Relaxed structures: amorphous Ba0.6Nd0.4O1.2 on 4H-SiC

The learned potential PET-MAD made the insulator by melting and quenching. DFT then relaxed each cell, the stacks only partly.

A periodic stack with two interfaces, and hydrogen caps where the channel is cut (Ba24C120H24Nd16O60Si120), relaxed in r2SCAN:
364
Lattice="9.2284 5.328 0 -9.2284 5.328 0 0 0 50.3893" pbc="T T T"
Si -1.56 2.662 0.023
Si 3.076 5.252 0.035
C 3.014 1.794 0.519
C -4.607 4.48 0.488
Si 0.014 5.342 0.512
C 4.62 4.399 0.623
C 7.679 4.445 0.586
C -3.042 7.128 0.575
C 3.125 7.063 0.623
C 6.145 7.087 0.597
C 1.515 9.729 0.551
C -0.034 1.778 0.659
C -1.543 4.448 0.662
C 1.532 4.437 0.736
C 0.015 7.12 0.669
Si -4.616 4.455 2.444
Si -0.006 1.767 2.518
Si 3.061 1.775 2.456
Si 4.625 4.433 2.494
Si 7.68 4.442 2.479
Si -3.075 7.114 2.476
Si 3.096 7.099 2.5
Si 6.15 7.09 2.484
Si 1.539 9.761 2.47
Si -1.549 4.436 2.573
Si 1.548 4.432 2.599
Si 0.001 7.12 2.573
C -1.538 0.888 3.142
C 1.538 0.888 3.142
C -6.152 3.552 3.142
C -3.076 3.552 3.142
C 0 3.552 3.142
C 3.076 3.552 3.142
C 6.152 3.552 3.142
C -4.614 6.216 3.142
C -1.538 6.216 3.142
C 1.538 6.216 3.142
C 4.614 6.216 3.142
C 0 8.88 3.142
Si -1.538 0.888 5.036
Si 1.538 0.888 5.036
Si -6.152 3.552 5.036
Si -3.076 3.552 5.036
Si 0 3.552 5.036
Si 3.076 3.552 5.036
Si 6.152 3.552 5.036
Si -4.614 6.216 5.036
Si -1.538 6.216 5.036
Si 1.538 6.216 5.036
Si 4.614 6.216 5.036
Si 0 8.88 5.036
C -3.076 1.776 5.666
C 0 1.776 5.666
C 3.076 1.776 5.666
C -7.69 4.44 5.666
C -4.614 4.44 5.666
C -1.538 4.44 5.666
C 1.538 4.44 5.666
C 4.614 4.44 5.666
C 7.69 4.44 5.666
C -3.076 7.104 5.666
C 0 7.104 5.666
C 3.076 7.104 5.666
Si -3.076 1.776 7.554
Si 0 1.776 7.554
Si 3.076 1.776 7.554
Si -7.69 4.44 7.554
Si -4.614 4.44 7.554
Si -1.538 4.44 7.554
Si 1.538 4.44 7.554
Si 4.614 4.44 7.554
Si 7.69 4.44 7.554
Si -3.076 7.104 7.554
Si 0 7.104 7.554
Si 3.076 7.104 7.554
C 0 0 8.178
C -4.614 2.664 8.178
C -1.538 2.664 8.178
C 1.538 2.664 8.178
C 4.614 2.664 8.178
C -6.152 5.328 8.178
C -3.076 5.328 8.178
C 0 5.328 8.178
C 3.076 5.328 8.178
C 6.152 5.328 8.178
C -1.538 7.992 8.178
C 1.538 7.992 8.178
Si 0 0 10.071
Si -4.614 2.664 10.071
Si -1.538 2.664 10.071
Si 1.538 2.664 10.071
Si 4.614 2.664 10.071
Si -6.152 5.328 10.071
Si -3.076 5.328 10.071
Si 0 5.328 10.071
Si 3.076 5.328 10.071
Si 6.152 5.328 10.071
Si -1.538 7.992 10.071
Si 1.538 7.992 10.071
C -3.076 1.776 10.702
C 0 1.776 10.702
C 3.076 1.776 10.702
C -7.69 4.44 10.702
C -4.614 4.44 10.702
C -1.538 4.44 10.702
C 1.538 4.44 10.702
C 4.614 4.44 10.702
C 7.69 4.44 10.702
C -3.076 7.104 10.702
C 0 7.104 10.702
C 3.076 7.104 10.702
H -3.076 1.776 11.772
H 0 1.776 11.772
H 3.076 1.776 11.772
H -7.69 4.44 11.772
H -4.614 4.44 11.772
H -1.538 4.44 11.772
H 1.538 4.44 11.772
H 4.614 4.44 11.772
H 7.69 4.44 11.772
H -3.076 7.104 11.772
H 0 7.104 11.772
H 3.076 7.104 11.772
H -3.076 1.776 15.632
H 0 1.776 15.632
H 3.076 1.776 15.632
H -7.69 4.44 15.632
H -4.614 4.44 15.632
H -1.538 4.44 15.632
H 1.538 4.44 15.632
H 4.614 4.44 15.632
H 7.69 4.44 15.632
H -3.076 7.104 15.632
H 0 7.104 15.632
H 3.076 7.104 15.632
C -3.076 1.776 16.702
C 0 1.776 16.702
C 3.076 1.776 16.702
C -7.69 4.44 16.702
C -4.614 4.44 16.702
C -1.538 4.44 16.702
C 1.538 4.44 16.702
C 4.614 4.44 16.702
C 7.69 4.44 16.702
C -3.076 7.104 16.702
C 0 7.104 16.702
C 3.076 7.104 16.702
Si 0 0 17.333
Si -4.614 2.664 17.333
Si -1.538 2.664 17.333
Si 1.538 2.664 17.333
Si 4.614 2.664 17.333
Si -6.152 5.328 17.333
Si -3.076 5.328 17.333
Si 0 5.328 17.333
Si 3.076 5.328 17.333
Si 6.152 5.328 17.333
Si -1.538 7.992 17.333
Si 1.538 7.992 17.333
C 0 0 19.227
C -4.614 2.664 19.227
C -1.538 2.664 19.227
C 1.538 2.664 19.227
C 4.614 2.664 19.227
C -6.152 5.328 19.227
C -3.076 5.328 19.227
C 0 5.328 19.227
C 3.076 5.328 19.227
C 6.152 5.328 19.227
C -1.538 7.992 19.227
C 1.538 7.992 19.227
Si -3.076 1.776 19.85
Si 0 1.776 19.85
Si 3.076 1.776 19.85
Si -7.69 4.44 19.85
Si -4.614 4.44 19.85
Si -1.538 4.44 19.85
Si 1.538 4.44 19.85
Si 4.614 4.44 19.85
Si 7.69 4.44 19.85
Si -3.076 7.104 19.85
Si 0 7.104 19.85
Si 3.076 7.104 19.85
C -3.076 1.776 21.738
C 0 1.776 21.738
C 3.076 1.776 21.738
C -7.69 4.44 21.738
C -4.614 4.44 21.738
C -1.538 4.44 21.738
C 1.538 4.44 21.738
C 4.614 4.44 21.738
C 7.69 4.44 21.738
C -3.076 7.104 21.738
C 0 7.104 21.738
C 3.076 7.104 21.738
Si -1.538 0.888 22.369
Si 1.538 0.888 22.369
Si -6.152 3.552 22.369
Si -3.076 3.552 22.369
Si 0 3.552 22.369
Si 3.076 3.552 22.369
Si 6.152 3.552 22.369
Si -4.614 6.216 22.369
Si -1.538 6.216 22.369
Si 1.538 6.216 22.369
Si 4.614 6.216 22.369
Si 0 8.88 22.369
C -1.538 0.888 24.262
C 1.538 0.888 24.262
C -6.152 3.552 24.262
C -3.076 3.552 24.262
C 0 3.552 24.262
C 3.076 3.552 24.262
C 6.152 3.552 24.262
C -4.614 6.216 24.262
C -1.538 6.216 24.262
C 1.538 6.216 24.262
C 4.614 6.216 24.262
C 0 8.88 24.262
Si -3.07 1.797 24.827
Si 4.599 4.436 24.814
Si -1.522 9.754 24.813
Si 0.016 1.777 24.926
Si -7.685 4.442 24.915
Si -4.625 4.442 24.93
Si 1.53 4.447 24.929
Si -6.15 7.095 24.922
Si -3.082 7.092 24.901
Si -0.011 7.095 24.942
Si 3.07 7.116 24.902
Si -1.53 4.435 24.954
C -3.048 1.792 26.738
C 4.601 4.469 26.709
C -1.536 9.75 26.696
C 0.035 1.757 26.83
C -4.627 4.436 26.835
C 1.539 4.458 26.838
Si 6.169 5.334 26.806
C -6.143 7.108 26.82
C -3.107 7.1 26.768
C 3.08 7.133 26.775
C 1.527 9.761 26.797
C -1.536 4.413 26.894
C -0.039 7.106 26.867
Si -4.588 2.652 27.432
Si 4.616 2.705 27.404
Si 3.078 5.385 27.403
Si -1.629 8.005 27.443
Si -0.02 10.609 27.426
Si -1.492 2.595 27.509
Si 1.574 2.678 27.479
Si -6.186 5.323 27.497
Si -3.098 5.341 27.474
Si 1.528 7.994 27.452
Si -0.002 5.327 27.562
O 4.613 3.062 28.981
O 3.264 5.443 29.014
O 4.887 7.803 29.034
O -1.896 8.226 29.025
O -0.245 10.391 29.013
O -1.501 2.312 29.12
O 1.641 2.733 29.124
O -6.279 5.331 29.137
O -3.147 5.435 29.091
O 1.561 7.947 29.07
O 0.051 5.311 29.229
Ba 5.692 5.251 29.775
Ba 0.608 1.095 30.638
Nd 1.967 4.477 30.645
Ba -4.756 6.665 30.626
Ba -0.354 7.586 30.635
Ba 3.286 8.453 30.648
Ba -1.988 4.068 30.736
O 3.209 6.194 32.014
O 0.257 3.743 32.107
O 3.302 3.138 32.355
O -4.149 5.017 32.708
O -1.491 7.085 33.065
O -8.158 4.784 33.309
Nd 3.683 4.859 33.757
Ba 1.595 1.822 34.003
Ba -5.721 3.818 34.131
Nd -3.585 6.853 34.097
Ba -0.376 4.92 34.246
O 5.611 3.933 34.628
Ba -0.947 9.057 34.586
O 2.161 4.98 35.453
O -5.395 6.047 35.519
O -0.242 2.372 35.562
O -2.297 6.308 35.904
O -4.289 2.931 36.128
Ba -2.313 1.379 36.647
Ba 4.352 3.469 37.258
Nd -4.076 4.944 37.269
O -0.974 9.291 37.401
Ba -7.904 5.536 37.457
Ba 0.372 3.889 37.566
Ba 3.271 6.992 37.662
Nd -1.562 7.107 38.074
O 2.298 2.41 38.419
O -5.973 4.144 38.365
O -2.039 4.655 38.405
O 5.371 5.516 38.648
O -3.725 7.096 38.634
O -0.81 1.758 38.804
Nd 7.767 5.141 39.753
O 2.384 7.043 39.992
O -8.324 5.23 40.142
O 0.427 4.202 40.177
O -1.346 7.422 40.32
Nd 1.503 2.127 40.447
Nd -1.849 3.481 40.486
Nd -6.395 4.014 40.675
Nd -3.643 6.819 40.913
O -3.996 4.403 41.064
Ba 4.397 5.822 41.177
Nd 0.563 6.261 41.299
O 7.058 6.554 41.384
O -5.958 6.598 41.648
O 5.3 3.472 42.129
O -1.224 4.748 42.486
O 1.729 8.265 42.566
O 1.934 5.205 42.884
Ba -3.486 4.206 43.748
Nd 3.757 2.656 43.791
Ba 6.447 5.175 43.845
O 4.749 7.116 43.877
Ba -8.047 5.067 44.072
Nd 0.275 4.178 44.302
Nd 2.539 7.001 44.275
O 1.533 2.298 44.492
O -4.514 6.308 44.923
O 4.609 4.158 45.339
O 2.386 8.876 45.736
O -0.776 9.851 45.696
O -1.464 3.863 45.931
O 1.101 5.535 45.926
Ba -2.882 8.174 46.913
Ba -1.79 1.253 47.109
Ba -4.548 4.623 47.136
Ba 2.702 2.581 47.189
Ba 3.659 6.251 47.207
Nd 0.783 9.172 47.483
Nd -0.537 4.718 47.786
O -6.428 5.323 48.599
O -0.089 0.183 48.731
O -4.563 2.634 48.681
O 6.036 5.237 48.661
O -2.653 5.464 48.679
O -4.568 7.815 48.692
O -1.145 8.014 48.707
O -1.592 2.91 48.817
O 1.018 3.045 48.797
O 1.643 7.591 48.778
O 2.899 4.911 48.863
Si -6.226 5.336 50.242
Si -4.588 2.657 50.302
Si 6.118 5.296 50.289
Si -3.012 5.389 50.292
Si -4.615 7.967 50.31
Si -1.481 8.018 50.311
Si -0.037 0.034 50.358
Si 1.409 2.721 50.362
Si 1.601 7.894 50.375

A periodic stack with two interfaces, and hydrogen caps where the channel is cut (Ba24C120H24Nd16O60Si120), relaxed in r2SCAN:
364
Lattice="9.2284 5.328 0 -9.2284 5.328 0 0 0 52.6923" pbc="T T T"
Si -3.075 5.33 0.347
C 0.008 1.798 0.51
C 7.664 4.453 0.549
Si 3.074 5.313 0.486
C 1.535 9.768 0.547
C -3.088 1.796 0.641
C -4.626 4.433 0.597
C -1.52 4.447 0.608
C -6.131 7.094 0.61
C -3.072 7.113 0.635
C -0.017 7.094 0.618
C 1.524 4.43 0.655
C 4.623 4.436 0.668
C 3.058 7.109 0.654
Si 0.003 1.769 2.439
Si -3.071 1.776 2.496
Si -7.701 4.446 2.453
Si -4.62 4.437 2.522
Si -1.53 4.44 2.525
Si 7.695 4.448 2.454
Si -6.154 7.094 2.481
Si -3.075 7.107 2.535
Si -0.006 7.106 2.487
Si 1.526 4.433 2.552
Si 4.624 4.433 2.558
Si 3.074 7.112 2.552
C -1.538 0.888 3.142
C 1.538 0.888 3.142
C -6.152 3.552 3.142
C -3.076 3.552 3.142
C 0 3.552 3.142
C 3.076 3.552 3.142
C 6.152 3.552 3.142
C -4.614 6.216 3.142
C -1.538 6.216 3.142
C 1.538 6.216 3.142
C 4.614 6.216 3.142
C 0 8.88 3.142
Si -1.538 0.888 5.036
Si 1.538 0.888 5.036
Si -6.152 3.552 5.036
Si -3.076 3.552 5.036
Si 0 3.552 5.036
Si 3.076 3.552 5.036
Si 6.152 3.552 5.036
Si -4.614 6.216 5.036
Si -1.538 6.216 5.036
Si 1.538 6.216 5.036
Si 4.614 6.216 5.036
Si 0 8.88 5.036
C -3.076 1.776 5.666
C 0 1.776 5.666
C 3.076 1.776 5.666
C -7.69 4.44 5.666
C -4.614 4.44 5.666
C -1.538 4.44 5.666
C 1.538 4.44 5.666
C 4.614 4.44 5.666
C 7.69 4.44 5.666
C -3.076 7.104 5.666
C 0 7.104 5.666
C 3.076 7.104 5.666
Si -3.076 1.776 7.554
Si 0 1.776 7.554
Si 3.076 1.776 7.554
Si -7.69 4.44 7.554
Si -4.614 4.44 7.554
Si -1.538 4.44 7.554
Si 1.538 4.44 7.554
Si 4.614 4.44 7.554
Si 7.69 4.44 7.554
Si -3.076 7.104 7.554
Si 0 7.104 7.554
Si 3.076 7.104 7.554
C 0 0 8.178
C -4.614 2.664 8.178
C -1.538 2.664 8.178
C 1.538 2.664 8.178
C 4.614 2.664 8.178
C -6.152 5.328 8.178
C -3.076 5.328 8.178
C 0 5.328 8.178
C 3.076 5.328 8.178
C 6.152 5.328 8.178
C -1.538 7.992 8.178
C 1.538 7.992 8.178
Si 0 0 10.071
Si -4.614 2.664 10.071
Si -1.538 2.664 10.071
Si 1.538 2.664 10.071
Si 4.614 2.664 10.071
Si -6.152 5.328 10.071
Si -3.076 5.328 10.071
Si 0 5.328 10.071
Si 3.076 5.328 10.071
Si 6.152 5.328 10.071
Si -1.538 7.992 10.071
Si 1.538 7.992 10.071
C -3.076 1.776 10.702
C 0 1.776 10.702
C 3.076 1.776 10.702
C -7.69 4.44 10.702
C -4.614 4.44 10.702
C -1.538 4.44 10.702
C 1.538 4.44 10.702
C 4.614 4.44 10.702
C 7.69 4.44 10.702
C -3.076 7.104 10.702
C 0 7.104 10.702
C 3.076 7.104 10.702
H -3.076 1.776 11.772
H 0 1.776 11.772
H 3.076 1.776 11.772
H -7.69 4.44 11.772
H -4.614 4.44 11.772
H -1.538 4.44 11.772
H 1.538 4.44 11.772
H 4.614 4.44 11.772
H 7.69 4.44 11.772
H -3.076 7.104 11.772
H 0 7.104 11.772
H 3.076 7.104 11.772
H -3.076 1.776 15.632
H 0 1.776 15.632
H 3.076 1.776 15.632
H -7.69 4.44 15.632
H -4.614 4.44 15.632
H -1.538 4.44 15.632
H 1.538 4.44 15.632
H 4.614 4.44 15.632
H 7.69 4.44 15.632
H -3.076 7.104 15.632
H 0 7.104 15.632
H 3.076 7.104 15.632
C -3.076 1.776 16.702
C 0 1.776 16.702
C 3.076 1.776 16.702
C -7.69 4.44 16.702
C -4.614 4.44 16.702
C -1.538 4.44 16.702
C 1.538 4.44 16.702
C 4.614 4.44 16.702
C 7.69 4.44 16.702
C -3.076 7.104 16.702
C 0 7.104 16.702
C 3.076 7.104 16.702
Si 0 0 17.333
Si -4.614 2.664 17.333
Si -1.538 2.664 17.333
Si 1.538 2.664 17.333
Si 4.614 2.664 17.333
Si -6.152 5.328 17.333
Si -3.076 5.328 17.333
Si 0 5.328 17.333
Si 3.076 5.328 17.333
Si 6.152 5.328 17.333
Si -1.538 7.992 17.333
Si 1.538 7.992 17.333
C 0 0 19.227
C -4.614 2.664 19.227
C -1.538 2.664 19.227
C 1.538 2.664 19.227
C 4.614 2.664 19.227
C -6.152 5.328 19.227
C -3.076 5.328 19.227
C 0 5.328 19.227
C 3.076 5.328 19.227
C 6.152 5.328 19.227
C -1.538 7.992 19.227
C 1.538 7.992 19.227
Si -3.076 1.776 19.85
Si 0 1.776 19.85
Si 3.076 1.776 19.85
Si -7.69 4.44 19.85
Si -4.614 4.44 19.85
Si -1.538 4.44 19.85
Si 1.538 4.44 19.85
Si 4.614 4.44 19.85
Si 7.69 4.44 19.85
Si -3.076 7.104 19.85
Si 0 7.104 19.85
Si 3.076 7.104 19.85
C -3.076 1.776 21.738
C 0 1.776 21.738
C 3.076 1.776 21.738
C -7.69 4.44 21.738
C -4.614 4.44 21.738
C -1.538 4.44 21.738
C 1.538 4.44 21.738
C 4.614 4.44 21.738
C 7.69 4.44 21.738
C -3.076 7.104 21.738
C 0 7.104 21.738
C 3.076 7.104 21.738
Si -1.538 0.888 22.369
Si 1.538 0.888 22.369
Si -6.152 3.552 22.369
Si -3.076 3.552 22.369
Si 0 3.552 22.369
Si 3.076 3.552 22.369
Si 6.152 3.552 22.369
Si -4.614 6.216 22.369
Si -1.538 6.216 22.369
Si 1.538 6.216 22.369
Si 4.614 6.216 22.369
Si 0 8.88 22.369
C -1.538 0.888 24.262
C 1.538 0.888 24.262
C -6.152 3.552 24.262
C -3.076 3.552 24.262
C 0 3.552 24.262
C 3.076 3.552 24.262
C 6.152 3.552 24.262
C -4.614 6.216 24.262
C -1.538 6.216 24.262
C 1.538 6.216 24.262
C 4.614 6.216 24.262
C 0 8.88 24.262
Si -0.011 1.762 24.849
Si -1.535 4.432 24.85
Si -4.626 4.423 24.863
Si 4.618 4.449 24.936
Si 1.535 4.46 24.866
Si -6.15 7.099 24.855
Si -3.071 7.119 24.87
Si 0.008 7.113 24.928
Si 3.08 7.098 24.945
Si 6.153 7.097 24.936
Si -1.533 9.766 24.921
Si 1.537 9.757 24.927
C -0.003 1.762 26.746
C -1.54 4.423 26.743
C -3.052 1.773 26.826
C -4.631 4.421 26.784
C 4.617 4.446 26.826
C 7.695 4.443 26.793
C 1.504 4.47 26.789
C -6.155 7.1 26.772
C -3.085 7.114 26.807
C 0.01 7.115 26.808
C 3.079 7.095 26.844
C 1.552 9.756 26.814
Si 1.524 2.683 26.962
Si -3.081 5.311 26.984
Si 0.009 10.638 27.439
Si -1.511 2.661 27.473
Si 4.585 2.688 27.469
Si -6.157 5.319 27.459
Si 3.07 5.316 27.503
Si 6.177 5.324 27.523
Si -0.066 5.359 27.469
Si -1.508 8.014 27.461
Si 1.544 7.986 27.538
Si 4.637 7.952 27.489
O 0.045 0.105 29.038
O -1.257 2.726 29.044
O -0.281 5.334 29.043
O -4.563 2.725 29.096
O 2.902 5.186 29.094
O 6.219 5.327 29.132
O -6.033 5.392 29.066
O -4.733 7.89 29.062
O -1.582 8.011 29.063
O 1.544 8.025 29.172
Ba 1.522 1.887 30.179
Ba -3.076 6.224 30.245
Nd -6.054 3.679 30.664
Nd -0.667 9.328 30.745
Ba 4.603 4.317 30.835
Ba -2.694 2.011 30.866
Ba 1.143 5.836 30.872
O -3.94 4.302 31.575
O -7.88 4.806 31.738
O 1.414 3.495 32.111
O 6.989 4.822 32.229
O -0.707 7.402 32.208
O -4.22 7.536 32.177
O 3.549 7.639 32.688
Nd -2.526 7.85 33.61
Nd -4.035 4.042 33.721
Ba 2.808 1.907 33.756
O -2.457 2.545 33.841
Ba 1.391 8.194 33.85
Ba -0.354 4.393 33.985
Ba -0.559 0.606 34.375
Ba 4.996 5.793 34.368
O -2.746 5.724 34.599
O 4.059 3.538 35.144
O -2.1 9.442 35.306
O -7.537 4.892 35.356
O 0.948 6.114 35.394
O 1.007 2.788 35.468
Nd 2.26 4.539 36.422
O 4.331 5.746 36.878
Nd 5.62 3.642 37.126
Ba 0.536 8.196 37.2
Ba -2.428 5.71 37.48
Ba -7.166 6.41 37.519
O -4.608 6.971 37.94
O -1.704 8.08 38.215
O 2.275 3.674 38.528
O 1.72 6.701 38.948
O -1.266 4.415 39.215
Nd 3.942 6.108 39.189
O 0.819 9.741 39.194
O 5.642 4.558 39.321
Nd 0.83 4.737 40.068
Nd -1.459 9.544 40.174
Ba 4.268 2.623 40.312
O 4.212 7.918 40.592
Nd 1.85 8.307 40.724
Ba -2.392 3.333 41.045
O 3.164 4.812 41.106
O 7.339 6.224 41.571
O 0.287 3.099 41.84
O 0.621 6.649 41.766
O -2.531 8.352 41.848
O 0.496 9.579 42.172
Ba 5.09 5.53 42.553
Nd -0.168 1.02 43.018
Nd -0.776 7.96 43.288
Ba 1.556 4.757 43.38
O -1.089 9.925 44.623
O 3.746 5.64 44.719
O -0.228 6.143 44.782
O -0.074 2.195 45.108
Nd -0.548 4.287 46.146
Ba 5.712 4.693 46.091
Ba 2.071 6.957 46.261
Nd -0.156 0.245 46.665
O 1.04 5.009 47.559
O -1.971 4.442 47.804
O 7.275 6.141 47.866
O -7.654 6.074 48.054
O -0.201 8.968 48.127
O 5.436 3.593 48.162
O 3.039 7.808 48.358
Ba -3.495 2.753 48.985
Ba -0.792 6.423 49.043
Ba -5.492 7.258 49.142
Ba 0.081 2.704 49.389
Nd 1.702 9.485 49.445
Nd 7.09 4.346 49.538
Ba 2.94 5.893 50.018
O -0.046 10.616 50.901
O -1.761 2.802 51.017
O 1.865 2.851 51.021
O 0.153 5.2 51.02
O -6.082 5.351 50.961
O 5.868 5.504 51.047
O 1.499 7.791 51.043
O -1.56 7.903 51.011
O 4.813 2.811 51.087
O 4.384 7.924 51.074
Si 9.212 5.332 52.531
Si -1.586 2.671 52.602
Si 1.612 2.672 52.601
Si 4.619 2.668 52.648
Si -6.152 5.344 52.573
Si 0.021 5.338 52.61
Si 6.108 5.386 52.636
Si -1.531 7.985 52.617
Si 1.494 7.971 52.643
Si 4.609 7.97 52.641
